Relaxed structures: I-4 Ni3P(100) on I4/mcm CuAl2(211)

2 cells of Ni3P(100) on 2 of CuAl2(211), with [001] along [11-3]; the film is strained by −0.3% and −3.4% in the plane and +2.7% along its normal. The learned potential PET-MAD placed the film on the substrate, for up to three pairs of terminations. DFT then relaxed up to 6 Å on each side of the interface, with the rest of the substrate held and the rest of the film rigid, and the same atoms of each slab alone.

The interface (40 Al, 20 Cu, 72 Ni and 24 P atoms), relaxed in r2SCAN+rVV10:
156
Lattice="3.5381 7.5546 0 -9.7322 0 0 0 0 38.4" pbc="T T F"
Cu -2.944 7.14 7.127
Cu 1.922 7.14 7.127
Al -4.053 3.017 7.499
Al 0.813 3.017 7.499
Al -8.951 0.107 7.58
Al -4.085 0.107 7.58
Al -6.763 5.007 7.687
Al -1.897 5.007 7.687
Al -6.51 1.858 7.904
Al -1.644 1.858 7.904
Cu -4.327 5.418 8.13
Cu 0.539 5.418 8.13
Cu -5.538 3.693 9.399
Cu -0.672 3.693 9.399
Al -3.153 7.131 9.622
Al 1.713 7.131 9.622
Al -4.322 1.485 9.923
Al 0.544 1.485 9.923
Al -3.124 4.081 10.041
Al 1.742 4.081 10.041
Al -5.64 6.038 10.295
Al -0.774 6.038 10.295
Cu -6.744 1.936 10.527
Cu -1.878 1.936 10.527
Cu -7.948 0.215 11.713
Cu -3.082 0.215 11.713
Al -5.523 3.683 11.927
Al -0.657 3.683 11.927
Al -3.171 5.612 12.22
Al 1.695 5.612 12.22
Al -5.53 0.647 12.326
Al -0.664 0.647 12.326
Al -8.034 2.563 12.665
Al -3.148 2.571 12.668
Cu -5.622 6.048 12.864
Cu -0.748 6.056 12.876
Cu -6.802 4.301 14.038
Cu -1.908 4.305 14.022
Al -7.915 0.188 14.272
Al -3.043 0.253 14.281
Al -5.472 2.188 14.5
Al -4.334 4.726 14.616
Al -0.717 2.076 14.65
Al 0.486 4.788 14.717
Al 2.823 6.649 15.005
Al -1.941 6.725 15.044
Cu -8.067 2.553 15.2
Cu -3.112 2.586 15.273
Cu -9.211 0.649 16.477
Al -7.003 4.318 16.535
Al -1.906 4.419 16.501
Cu -4.196 0.852 16.564
Al -6.632 1.245 16.633
Al -4.361 6.051 16.884
Al -1.883 1.484 17.247
Al 0.168 5.818 17.204
Al 0.502 2.858 17.479
Al -3.936 3.21 17.623
Cu 2.506 6.516 17.57
Cu -2.058 6.789 17.663
Ni -5.702 4.544 18.517
Ni -7.608 0.706 18.598
Ni -1.319 3.645 18.674
P -7.138 2.917 18.817
Ni 0.537 7.484 18.789
Ni 1.201 4.67 19.039
P -5.459 6.695 19.011
Ni -0.552 0.968 19.109
Ni -5.297 1.736 19.058
Ni -3.518 5.554 19.241
Ni -2.88 2.145 19.704
Ni -1.026 5.87 19.706
P -2.517 7.433 20.098
P -4.324 3.682 20.169
Ni 1.077 2.396 20.259
Ni 2.736 6.134 20.295
P -0.255 4.108 20.712
P -2.047 0.357 20.757
Ni -6.425 3.615 20.764
Ni -4.611 7.376 20.86
Ni -4.23 0.42 21.145
Ni -2.434 4.171 21.16
Ni -1 2.147 21.524
Ni 0.712 5.927 21.554
Ni -6.535 1.446 21.716
Ni -4.803 5.206 21.759
Ni -4.248 2.633 22.084
Ni -2.47 6.405 22.051
P -8.656 1.376 22.318
P -6.917 5.143 22.32
Ni 1.264 3.582 22.441
Ni 3.041 7.362 22.452
Ni -2.631 0.816 23.025
Ni -0.861 4.596 23.04
P -2.388 3.026 23.162
P -0.635 6.809 23.166
Ni -6.013 3.459 23.424
Ni -4.23 7.231 23.429
Ni -5.407 0.942 23.751
Ni -3.626 4.714 23.763
Ni -0.5 1.934 23.926
Ni 1.271 5.711 23.932
Ni -7.767 2.054 24.272
Ni -5.998 5.831 24.272
Ni -3.768 2.412 24.749
P 0.534 3.762 24.7
Ni -1.998 6.189 24.749
P 2.303 7.54 24.7
P -6.873 0.346 25.313
Ni -1.616 3.708 25.268
P -5.104 4.123 25.313
Ni 0.153 7.485 25.268
Ni -9.091 0.364 25.74
Ni -7.323 4.141 25.74
Ni -5.843 2.155 26.08
Ni -4.073 5.932 26.08
Ni -1.7 1.497 26.269
Ni 0.069 5.274 26.269
Ni 0.572 2.634 26.572
Ni 2.341 6.412 26.572
P -3.772 1.365 26.871
P -2.003 5.142 26.871
Ni -3.565 3.564 26.991
Ni -1.796 7.342 26.991
Ni -7.473 0.817 27.531
Ni -5.704 4.594 27.531
P -7.292 3.035 27.674
P -5.523 6.813 27.674
Ni -1.126 3.467 28.018
Ni 0.643 7.244 28.018
Ni -0.623 0.908 28.304
Ni 1.146 4.686 28.304
Ni -5.352 1.973 28.423
Ni -3.583 5.75 28.423
Ni -2.896 2.054 28.873
Ni -1.127 5.832 28.873
P -6.089 0.033 29.17
Ni 1.041 2.378 29.168
P -4.32 3.81 29.17
Ni 2.81 6.155 29.168
Ni -6.54 3.709 29.713
Ni -4.771 7.486 29.713
P -2.104 0.375 30.008
P -0.336 4.152 30.008
Ni -4.28 0.387 30.267
Ni -2.511 4.164 30.267
Ni -0.927 2.129 30.632
Ni 0.842 5.907 30.632
Ni -6.643 1.475 30.707
Ni -4.874 5.252 30.707
Ni -4.518 2.678 30.888
Ni -2.749 6.455 30.888
Ni 1.276 3.498 31.314
Ni 3.045 7.275 31.314
P -8.725 1.316 31.379
P -6.956 5.093 31.379

The strained slab of I-4 Ni3P(100) alone (72 Ni and 24 P atoms), relaxed in r2SCAN+rVV10:
96
Lattice="3.5381 7.5546 0 -9.7322 0 0 0 0 25.92" pbc="T T F"
Ni -7.564 0.745 6.633
P -7.282 2.921 6.556
Ni -5.795 4.522 6.634
P -5.513 6.698 6.556
Ni -0.967 3.279 7.072
Ni 0.803 7.056 7.072
Ni -0.52 0.85 7.243
Ni 1.249 4.627 7.242
Ni -5.442 1.936 7.326
Ni -3.673 5.713 7.326
Ni -2.854 1.98 7.717
Ni -1.085 5.757 7.717
P -4.262 3.68 7.93
P -2.493 7.457 7.928
Ni -8.595 2.348 8.23
Ni -6.827 6.125 8.23
P -1.956 0.34 8.795
Ni -6.484 3.625 8.787
P -0.187 4.117 8.795
Ni -4.715 7.402 8.786
Ni -4.221 0.33 9.077
Ni -2.452 4.107 9.077
Ni -0.956 2.152 9.536
Ni 0.813 5.929 9.537
Ni -6.531 1.388 9.631
Ni -4.762 5.166 9.632
Ni -4.26 2.609 9.931
Ni -2.491 6.386 9.929
P -8.628 1.338 10.296
P -6.859 5.115 10.297
Ni 1.278 3.559 10.439
Ni 3.047 7.337 10.439
Ni -2.651 0.785 10.977
Ni -0.881 4.563 10.977
P -2.429 2.993 11.093
P -0.66 6.771 11.093
Ni -5.977 3.412 11.381
Ni -4.207 7.189 11.381
Ni -5.41 0.909 11.689
Ni -3.64 4.686 11.689
Ni -0.507 1.903 11.903
Ni 1.262 5.68 11.903
Ni -7.765 2.021 12.227
Ni -5.996 5.799 12.227
Ni -3.765 2.379 12.705
P 0.536 3.73 12.655
Ni -1.996 6.157 12.705
P 2.305 7.507 12.655
Ni -1.613 3.675 13.223
Ni 0.156 7.453 13.223
P -6.87 0.313 13.269
P -5.101 4.091 13.269
Ni -9.089 0.331 13.696
Ni -7.32 4.108 13.696
Ni -5.84 2.122 14.035
Ni -4.071 5.9 14.035
Ni -1.697 1.465 14.224
Ni 0.072 5.242 14.224
Ni 0.575 2.602 14.527
Ni 2.344 6.379 14.527
P -3.77 1.332 14.826
P -2.001 5.11 14.826
Ni -3.563 3.532 14.947
Ni -1.794 7.309 14.947
Ni -7.471 0.785 15.487
Ni -5.702 4.562 15.487
P -7.29 3.003 15.63
P -5.52 6.78 15.63
Ni -1.123 3.434 15.974
Ni 0.646 7.212 15.974
Ni -0.62 0.876 16.259
Ni 1.149 4.653 16.259
Ni -5.349 1.941 16.378
Ni -3.58 5.718 16.378
Ni -2.894 2.022 16.829
Ni -1.125 5.799 16.829
P -6.086 0.001 17.125
Ni 1.044 2.346 17.123
P -4.317 3.778 17.125
Ni 2.813 6.123 17.123
Ni -6.538 3.676 17.669
Ni -4.769 7.454 17.669
P -2.102 0.342 17.964
P -0.333 4.12 17.964
Ni -4.277 0.354 18.223
Ni -2.508 4.132 18.223
Ni -0.925 2.097 18.588
Ni 0.844 5.874 18.588
Ni -6.641 1.442 18.662
Ni -4.872 5.22 18.662
Ni -4.515 2.645 18.844
Ni -2.746 6.423 18.844
P -8.722 1.283 19.334
Ni 1.278 3.465 19.269
P -6.953 5.061 19.334
Ni 3.047 7.242 19.269

The interface (40 Al, 20 Cu, 72 Ni and 24 P atoms), relaxed in r2SCAN+rVV10:
156
Lattice="3.5381 7.5546 0 -9.7322 0 0 0 0 38.4" pbc="T T F"
Cu -2.944 7.14 7.104
Cu 1.922 7.14 7.104
Al -4.053 3.017 7.475
Al 0.813 3.017 7.475
Al -8.951 0.107 7.556
Al -4.085 0.107 7.556
Al -6.763 5.007 7.664
Al -1.897 5.007 7.664
Al -6.51 1.858 7.88
Al -1.644 1.858 7.88
Cu -4.327 5.418 8.106
Cu 0.539 5.418 8.106
Cu -5.538 3.693 9.375
Cu -0.672 3.693 9.375
Al -3.153 7.131 9.598
Al 1.713 7.131 9.598
Al -4.322 1.485 9.899
Al 0.544 1.485 9.899
Al -3.124 4.081 10.017
Al 1.742 4.081 10.017
Al -5.64 6.038 10.271
Al -0.774 6.038 10.271
Cu -6.744 1.936 10.503
Cu -1.878 1.936 10.503
Cu -7.948 0.215 11.689
Cu -3.082 0.215 11.689
Al -5.523 3.683 11.903
Al -0.657 3.683 11.903
Al -3.171 5.612 12.196
Al 1.695 5.612 12.196
Al -5.53 0.647 12.302
Al -0.664 0.647 12.302
Al -8.046 2.564 12.623
Al -3.158 2.569 12.69
Cu -5.597 6.02 12.772
Cu -0.764 6.058 12.879
Cu -6.803 4.277 13.98
Cu -1.951 4.311 14.094
Al -7.884 0.271 14.241
Al -3.079 0.243 14.308
Al -0.791 2.08 14.548
Al -4.401 4.788 14.606
Al 0.495 4.8 14.571
Al -5.617 2.084 14.655
Al 3.034 6.69 14.774
Al -2.062 6.699 15.009
Cu -8.095 2.594 15.175
Cu -3.261 2.605 15.298
Cu -4.303 0.712 16.519
Cu 0.328 0.818 16.511
Al -7.327 4.631 16.513
Cu 1.58 7.046 16.546
Al -2.415 4.454 16.733
Al 0.007 3.308 16.922
Al -5.025 5.948 17.057
Al -7.008 1.869 17.228
Al -0.274 5.932 17.447
Al -2.018 1.714 17.473
Cu -2.55 6.766 17.509
Al -4.406 2.915 17.673
Ni -8.018 0.191 18.538
Ni -6.223 4.101 18.452
Ni -3.775 4.931 18.743
Ni -5.52 1.106 18.831
Ni 1.702 5.851 18.892
P 3.213 7.385 18.903
Ni -0.053 2.035 18.968
P 1.478 3.625 18.978
Ni -2.241 3.105 19.511
Ni -0.45 6.867 19.668
P -3.704 1.54 19.826
P -1.967 5.343 19.797
Ni -7.302 2.023 20.097
Ni -5.548 5.825 20.095
Ni -1.838 0.529 20.37
Ni -4.961 3.274 20.36
Ni -0.097 4.336 20.369
Ni -3.189 7.04 20.408
Ni -9.149 0.636 20.91
Ni -7.373 4.428 20.889
P -0.813 2.381 21.215
P 0.959 6.143 21.248
Ni -5.128 1 21.406
Ni -3.362 4.761 21.386
Ni -2.93 2.262 21.855
P -6.435 2.742 21.948
Ni -1.186 6.03 21.904
P -4.674 6.513 21.953
Ni 1.04 2.764 22.32
Ni 2.804 6.538 22.336
Ni -7.219 0.786 22.694
Ni -5.447 4.557 22.688
Ni -3.048 0.078 22.845
Ni -1.272 3.843 22.839
Ni -0.752 1.254 23.154
Ni 1.012 5.023 23.167
P -3.37 3.753 23.428
P -1.611 7.535 23.44
Ni -4.932 2.194 23.588
Ni -3.173 5.963 23.586
Ni -7.08 3.195 24.169
Ni -5.311 6.972 24.169
P -8.629 1.626 24.301
P -6.86 5.403 24.301
Ni -2.498 2.072 24.554
Ni -0.729 5.849 24.554
Ni -0.143 3.319 24.878
Ni 1.626 7.097 24.878
Ni -6.73 0.54 25.068
Ni -4.961 4.317 25.068
Ni -4.269 0.658 25.405
Ni -2.5 4.435 25.405
P -5.7 2.367 25.833
P -3.931 6.144 25.833
Ni -0.269 1.016 25.882
Ni 1.5 4.793 25.882
Ni -7.869 2.313 26.391
P -1.583 2.727 26.439
Ni -6.099 6.091 26.391
P 0.186 6.504 26.439
Ni -3.82 2.741 26.84
Ni -2.051 6.518 26.84
Ni -2.322 0.761 27.203
Ni -0.553 4.538 27.203
Ni -7.967 0.106 27.366
Ni -6.198 3.883 27.366
Ni -5.636 1.231 27.671
Ni -3.867 5.008 27.671
P 1.455 3.739 28.008
P 3.224 7.517 28.008
Ni -0.089 2.162 28.126
Ni 1.68 5.94 28.126
Ni -2.197 3.2 28.63
Ni -0.428 6.978 28.63
P -3.751 1.614 28.782
P -1.982 5.391 28.782
Ni -7.355 2.043 29.059
Ni -5.586 5.82 29.059
Ni -5.013 3.294 29.33
Ni -3.244 7.072 29.33
Ni -1.919 0.517 29.633
Ni -0.15 4.295 29.633
Ni -9.171 0.599 29.94
Ni -7.402 4.376 29.94
Ni -5.144 1.03 30.285
Ni -3.375 4.808 30.285
P -0.958 2.328 30.496
P 0.811 6.105 30.496
Ni -3.115 2.453 30.756
Ni -1.346 6.23 30.756
P -6.402 2.651 31.06
Ni 1.06 2.659 31.076
P -4.633 6.428 31.06
Ni 2.829 6.436 31.076
Ni -7.207 0.7 31.425
Ni -5.438 4.477 31.425

The strained slab of I-4 Ni3P(100) alone (72 Ni and 24 P atoms), relaxed in r2SCAN+rVV10:
96
Lattice="3.5381 7.5546 0 -9.7322 0 0 0 0 25.92" pbc="T T F"
Ni -8.037 0.139 6.564
Ni -6.269 3.92 6.563
P 1.409 3.648 6.722
P 3.178 7.425 6.722
Ni -5.68 1.252 6.806
Ni -3.912 5.034 6.806
Ni -0.058 2.085 7.024
Ni 1.711 5.862 7.024
P -3.748 1.604 7.505
P -1.979 5.382 7.506
Ni -2.264 3.174 7.588
Ni -0.495 6.951 7.589
Ni -7.436 2.067 8.001
Ni -5.668 5.843 8.004
Ni -1.891 0.586 8.199
Ni -0.123 4.363 8.199
Ni -4.941 3.269 8.292
Ni -3.171 7.047 8.294
Ni -9.189 0.604 8.848
Ni -7.421 4.38 8.848
P -0.852 2.379 9.115
P 0.918 6.156 9.115
Ni -5.095 1.004 9.282
Ni -3.326 4.781 9.282
Ni -2.987 2.263 9.772
P -6.447 2.715 9.842
Ni -1.218 6.04 9.772
P -4.678 6.493 9.843
Ni 1.006 2.74 10.215
Ni 2.775 6.518 10.215
Ni -7.216 0.77 10.578
Ni -5.448 4.547 10.577
Ni -3.053 0.064 10.716
Ni -1.284 3.841 10.716
Ni -0.775 1.242 11.053
Ni 0.994 5.019 11.053
P -3.381 3.751 11.329
P -1.612 7.528 11.329
Ni -4.951 2.187 11.484
Ni -3.181 5.965 11.484
Ni -7.1 3.183 12.055
Ni -5.331 6.96 12.055
P -8.648 1.614 12.187
P -6.879 5.391 12.187
Ni -2.517 2.06 12.44
Ni -0.748 5.837 12.44
Ni -0.162 3.307 12.764
Ni 1.607 7.085 12.764
Ni -6.75 0.528 12.954
Ni -4.981 4.305 12.954
Ni -4.288 0.646 13.291
Ni -2.519 4.423 13.291
P -5.719 2.354 13.719
P -3.95 6.132 13.719
Ni -0.289 1.004 13.769
Ni 1.481 4.781 13.769
Ni -7.888 2.301 14.277
P -1.602 2.715 14.325
Ni -6.119 6.079 14.277
P 0.167 6.492 14.325
Ni -3.839 2.729 14.726
Ni -2.07 6.506 14.726
Ni -2.342 0.749 15.089
Ni -0.573 4.526 15.089
Ni -7.986 0.094 15.252
Ni -6.217 3.871 15.252
Ni -5.656 1.218 15.557
Ni -3.887 4.996 15.557
P 1.435 3.727 15.894
P 3.204 7.504 15.894
Ni -0.109 2.15 16.012
Ni 1.66 5.927 16.012
Ni -2.217 3.188 16.516
Ni -0.448 6.965 16.516
P -3.771 1.601 16.668
P -2.002 5.379 16.668
Ni -7.374 2.031 16.945
Ni -5.605 5.808 16.945
Ni -5.032 3.282 17.216
Ni -3.263 7.059 17.216
Ni -1.938 0.505 17.519
Ni -0.169 4.282 17.519
Ni -9.19 0.587 17.827
Ni -7.421 4.364 17.827
Ni -5.164 1.018 18.171
Ni -3.394 4.795 18.171
P -0.977 2.316 18.382
P 0.792 6.093 18.382
Ni -3.135 2.441 18.642
Ni -1.365 6.218 18.642
P -6.421 2.639 18.946
P -4.652 6.416 18.946
Ni 1.04 2.647 18.962
Ni 2.809 6.424 18.962
Ni -7.226 0.688 19.311
Ni -5.457 4.465 19.311

The interface (40 Al, 20 Cu, 72 Ni and 24 P atoms), relaxed in r2SCAN+rVV10:
156
Lattice="3.5381 7.5546 0 -9.7322 0 0 0 0 38.4" pbc="T T F"
Cu -2.944 7.14 7.118
Cu 1.922 7.14 7.118
Al -4.053 3.017 7.489
Al 0.813 3.017 7.489
Al -8.951 0.107 7.57
Al -4.085 0.107 7.57
Al -6.763 5.007 7.678
Al -1.897 5.007 7.678
Al -6.51 1.858 7.894
Al -1.644 1.858 7.894
Cu -4.327 5.418 8.12
Cu 0.539 5.418 8.12
Cu -5.538 3.693 9.389
Cu -0.672 3.693 9.389
Al -3.153 7.131 9.612
Al 1.713 7.131 9.612
Al -4.322 1.485 9.913
Al 0.544 1.485 9.913
Al -3.124 4.081 10.032
Al 1.742 4.081 10.032
Al -5.64 6.038 10.285
Al -0.774 6.038 10.285
Cu -6.744 1.936 10.518
Cu -1.878 1.936 10.518
Cu -7.948 0.215 11.703
Cu -3.082 0.215 11.703
Al -5.523 3.683 11.918
Al -0.657 3.683 11.918
Al -3.171 5.612 12.21
Al 1.695 5.612 12.21
Al -5.53 0.647 12.316
Al -0.664 0.647 12.316
Al -8.037 2.579 12.669
Al -3.156 2.57 12.66
Cu -0.755 6.042 12.851
Cu -5.631 6.056 12.862
Cu -6.799 4.314 14.047
Cu -1.916 4.29 14.035
Al -3.031 0.206 14.248
Al -7.948 0.229 14.258
Al -5.515 2.18 14.503
Al -0.682 2.127 14.633
Al -4.345 4.729 14.597
Al 0.495 4.742 14.653
Al -2.018 6.619 14.992
Al 2.849 6.672 15.039
Cu -8.034 2.579 15.245
Cu -3.127 2.566 15.233
Cu -4.271 0.73 16.351
Cu -9.193 0.789 16.507
Al -1.94 4.28 16.628
Al -7.088 4.367 16.618
Al -6.637 1.163 16.662
Al -4.523 6.069 16.889
Al -1.937 1.221 17.038
Al 0.307 6.095 17.027
Al -4.323 2.951 17.452
Al 0.355 3.072 17.575
Cu -2.158 6.543 17.566
Cu 2.707 6.613 17.602
Ni -5.742 4.521 18.499
Ni -7.695 0.606 18.561
Ni -3.169 4.609 18.742
Ni -4.988 0.91 18.761
Ni -0.692 1.256 19.033
Ni 1.171 5.021 18.983
P -6.444 2.531 19.086
P -4.669 6.259 19.361
P -2.162 2.864 19.598
P -0.424 6.639 19.555
Ni -8.474 2.558 19.756
Ni -6.71 6.272 19.95
Ni -4.432 2.924 20.104
Ni -2.661 6.669 20.167
Ni -2.924 0.941 20.419
Ni -1.104 4.717 20.413
Ni -6.786 4.024 20.747
Ni -8.633 0.358 20.829
Ni -6.269 1.423 20.994
Ni -4.477 5.128 21.153
P -1 0.201 21.343
Ni -0.727 2.384 21.33
P 0.846 3.971 21.296
Ni 0.96 6.151 21.338
Ni -2.837 3.359 21.989
Ni -1.1 7.19 22.016
P -4.41 1.827 22.078
P -2.591 5.576 22.119
Ni -7.991 2.279 22.416
Ni -6.25 6.053 22.446
Ni -3.836 7.285 22.739
Ni -5.623 3.516 22.753
Ni -2.542 0.765 22.886
Ni -0.743 4.53 22.876
Ni -0.055 0.885 23.248
Ni 1.714 4.654 23.241
Ni -5.765 1.237 23.719
P -1.48 2.589 23.66
Ni -3.988 5.006 23.732
P 0.289 6.365 23.659
Ni -3.622 2.532 24.239
Ni -1.852 6.31 24.239
P -7.109 2.948 24.285
P -5.34 6.725 24.285
Ni 0.404 2.965 24.712
Ni 2.173 6.743 24.712
Ni -7.848 0.979 25.052
Ni -6.079 4.757 25.052
Ni -3.711 0.321 25.238
Ni -1.942 4.098 25.238
Ni -1.392 1.458 25.558
Ni 0.377 5.235 25.558
P -5.798 0.207 25.82
P -4.029 3.984 25.82
Ni -5.59 2.409 25.951
Ni -3.821 6.186 25.951
Ni -7.718 3.445 26.514
Ni -5.949 7.222 26.514
P 0.451 1.87 26.673
P 2.22 5.647 26.673
Ni -3.129 2.294 26.934
Ni -1.36 6.071 26.934
Ni -0.807 3.555 27.263
Ni 0.962 7.332 27.263
Ni -7.359 0.788 27.42
Ni -5.59 4.565 27.42
Ni -4.876 0.852 27.77
Ni -3.107 4.629 27.77
Ni -0.958 1.243 28.21
P -6.357 2.619 28.154
Ni 0.811 5.02 28.21
P -4.588 6.396 28.154
Ni 1.195 2.585 28.697
Ni 2.964 6.362 28.697
P -2.215 2.962 28.866
P -0.446 6.739 28.866
Ni -4.458 2.92 29.121
Ni -2.689 6.697 29.121
Ni -8.671 0.386 29.68
Ni -6.902 4.163 29.68
Ni -2.94 1.008 29.782
Ni -1.171 4.785 29.782
Ni -6.224 1.419 29.97
Ni -4.454 5.196 29.97
Ni -0.708 2.37 30.408
Ni 1.061 6.147 30.408
P -0.965 0.217 30.471
P 0.804 3.994 30.471
Ni -2.947 3.369 30.966
Ni -1.178 7.146 30.966
Ni -7.96 2.278 31.171
Ni -6.191 6.055 31.171
P -4.464 1.721 31.274
P -2.695 5.499 31.274
Ni -5.522 3.51 31.391
Ni -3.753 7.288 31.391

The strained slab of I-4 Ni3P(100) alone (72 Ni and 24 P atoms), relaxed in r2SCAN+rVV10:
96
Lattice="3.5381 7.5546 0 -9.7322 0 0 0 0 25.92" pbc="T T F"
Ni -7.43 0.661 6.541
Ni -5.661 4.439 6.541
Ni -4.976 0.795 6.909
Ni -3.207 4.573 6.909
P -6.441 2.529 6.953
P -4.672 6.306 6.953
Ni -0.725 1.213 7.262
Ni 1.045 4.99 7.262
P -2.191 2.809 7.509
P -0.422 6.586 7.509
Ni -8.479 2.498 7.728
Ni -6.71 6.275 7.728
Ni -4.469 2.883 8.063
Ni -2.7 6.66 8.063
Ni -2.99 0.915 8.389
Ni -1.221 4.692 8.389
Ni -8.582 0.275 8.656
Ni -6.813 4.052 8.656
Ni -6.287 1.426 8.954
Ni -4.518 5.203 8.954
P -0.957 0.189 9.22
P 0.812 3.967 9.22
Ni -0.76 2.415 9.387
Ni 1.009 6.192 9.387
Ni -2.892 3.387 9.915
Ni -1.123 7.165 9.915
P -4.418 1.803 10.023
P -2.649 5.58 10.023
Ni -8.011 2.268 10.329
Ni -6.242 6.045 10.329
Ni -5.638 3.51 10.642
Ni -3.869 7.287 10.642
Ni -2.522 0.758 10.814
Ni -0.753 4.535 10.814
Ni -0.048 0.857 11.172
Ni 1.721 4.634 11.172
Ni -5.777 1.224 11.646
P -1.488 2.584 11.584
Ni -4.008 5.001 11.646
P 0.281 6.361 11.584
Ni -3.629 2.52 12.158
P -7.117 2.935 12.203
Ni -1.86 6.297 12.158
P -5.348 6.712 12.203
Ni 0.396 2.953 12.63
Ni 2.165 6.73 12.63
Ni -7.856 0.967 12.97
Ni -6.087 4.744 12.97
Ni -3.719 0.308 13.157
Ni -1.95 4.086 13.157
Ni -1.4 1.446 13.476
Ni 0.369 5.223 13.476
P -5.806 0.194 13.739
P -4.037 3.971 13.739
Ni -5.598 2.397 13.87
Ni -3.829 6.174 13.87
Ni -7.726 3.433 14.432
Ni -5.957 7.21 14.432
P 0.443 1.857 14.591
P 2.212 5.635 14.591
Ni -3.137 2.282 14.852
Ni -1.368 6.059 14.852
Ni -0.815 3.543 15.182
Ni 0.955 7.32 15.182
Ni -7.367 0.775 15.339
Ni -5.598 4.552 15.339
Ni -4.884 0.84 15.688
Ni -3.115 4.617 15.688
Ni -0.966 1.231 16.129
P -6.365 2.606 16.072
Ni 0.803 5.008 16.129
P -4.596 6.384 16.072
Ni 1.187 2.573 16.616
Ni 2.956 6.35 16.616
P -2.223 2.949 16.784
P -0.454 6.727 16.784
Ni -4.466 2.908 17.039
Ni -2.697 6.685 17.039
Ni -8.679 0.373 17.598
Ni -6.91 4.15 17.598
Ni -2.948 0.995 17.7
Ni -1.179 4.772 17.7
Ni -6.231 1.406 17.888
Ni -4.462 5.184 17.888
Ni -0.716 2.357 18.327
Ni 1.053 6.135 18.327
P -0.973 0.204 18.39
P 0.797 3.982 18.39
Ni -2.955 3.356 18.885
Ni -1.186 7.134 18.885
Ni -7.968 2.265 19.09
Ni -6.199 6.043 19.09
P -4.472 1.709 19.192
P -2.703 5.486 19.192
Ni -5.53 3.498 19.31
Ni -3.761 7.275 19.31
